Relaxed surfaces of RbPO3 (Immm)

Miller indices refer to the conventional cell with roughly a = 5.8 Å, b = 7.7 Å, c = 7.7 Å. A slab's termination, or an adsorbate's site, needn't be the most stable one. Unless it was free, the lattice is the bulk crystal's, which may come from another functional.

A (011) slab (18 O, 6 P and 6 Rb atoms), relaxed in r2SCAN with the first 10 atoms held:
30
Lattice="5.986 0 0 2.993 5.6102 0 0 0 29.8664" pbc="T T F"
Rb 2.993 1.296 13.548
O 4.279 4.194 13.609
O 7.693 4.194 13.609
O 5.986 0.777 14.102
P 2.993 4.735 14.114
P 5.986 0.876 15.752
O 2.993 4.833 15.764
O 1.286 1.416 16.257
O 4.7 1.416 16.257
Rb 5.986 4.314 16.319
Rb 5.986 0.965 8.059
O 4.69 3.72 8.153
O 7.282 3.72 8.153
O 2.993 0.331 8.474
P 5.986 4.285 8.592
P 2.993 0.53 10.12
O 5.986 4.502 10.239
O 1.708 1.102 10.592
O 4.278 1.102 10.592
Rb 2.993 3.926 10.723
Rb 5.986 1.684 19.143
O 4.701 4.508 19.274
O 7.271 4.508 19.274
O 2.993 1.108 19.627
P 5.986 5.081 19.747
P 2.993 1.325 21.274
O 5.986 5.279 21.393
O 1.697 1.89 21.714
O 4.289 1.89 21.714
Rb 2.993 4.645 21.807
